Crystal record: K3NbSe4 (I-43m)

K3NbSe4 was built from Na3NbSe4 (I-43m; itself a constructed crystal) by replacing Na by K.

PBEsol: plane-wave DFT (VASP), gave the structure
HSE06: hybrid DFT (VASP), relaxed for itself
PET-OMat-S: machine-learned potential, relaxed for itself
r2SCAN: meta-GGA DFT (VASP), relaxed for itself

Computing times, on virtual CPUs of a shared Intel Xeon server
Method | k-points | One run
PBEsol (VASP) | 5×5×5 | not given
r2SCAN (VASP) | 5×5×5 | not given
r2SCAN-L (VASP) | 5×5×5 | not given
TPSSh (VASP) | 3×3×3 | not given
HSE06 (VASP) | 3×3×3 | not given
PET-OMat-S | n/a | under 1 s on 1 CPU
PBEsol+DMFT (w2dynamics) | 6×6×6 | 12 min on 8 CPUs
One run is the wall time to compute the 8-atom cell from scratch, at fixed geometry with those k-points, plus any analysis of its bands, orbitals and charges, which differs between methods. Semilocal runs correct the energies, forces and stresses of TPSSh (VASP) and HSE06 (VASP) for a coarse k-mesh, and a single run's time leaves them out. DMFT's k-points and times are for primitive cells, which can have fewer atoms, and one run covers its bands and all the iterations of its loop.

A machine-learned potential finds that this structure, once disturbed, distorts and gains at least 5 meV per atom. The HSE06 k-mesh is coarse, which can put its gap about 0.05 eV off.

Band gap (eV): PBEsol gives 1.64, HSE06 gives 2.58, r2SCAN gives 2.00
Formation energy (eV/atom): PBEsol gives −1.052, HSE06 gives −1.223, PET-OMat-S gives −1.099, r2SCAN gives −1.308
Volume per atom (Å³): PBEsol gives 31.28, HSE06 gives 33.19, PET-OMat-S gives 33.83, r2SCAN gives 32.47
Mean static permittivity: PBEsol gives 9.7
Harmonic-mean electron mass (m_e): PBEsol gives 0.945, HSE06 gives 0.936, r2SCAN gives 0.996
Harmonic-mean hole mass (m_e): PBEsol gives 0.94, HSE06 gives 1.00, r2SCAN gives 1.04
Mean electronic permittivity: PBEsol gives 4.79

In PBEsol the gap is direct; the valence edge is mainly Se p; the conduction edge is mainly Nb d. Local-orbital LDA in the program SIESTA disagrees on the volume per atom, giving 28.87 Å³. Dynamical mean-field theory (PBEsol+DMFT in w2dynamics; U = 3 eV and J = 0.48 eV on Nb d; a static U of 3 eV on Se p) describes the paramagnet at 600 K. Such results depend on U and J, and a gap is typically 0.6 eV off. The paramagnet is an insulator, whose states are 1% Nb d just below the gap and 63% just above. It has a gap of about 1.9 eV and no large unscreened d moment.

At 0 K, PBEsol finds almost no stiffness against one strain.

{"space_group": "I-43m (No. 217)", "abc_angstrom": [7.94, 7.94, 7.94], "angles": [90, 90, 90], "sites": [["K", "6b", 0, 0, 0.5], ["Se", "8c", 0.3247, 0.3247, 0.3247], ["Nb", "2a", 0, 0, 0]]}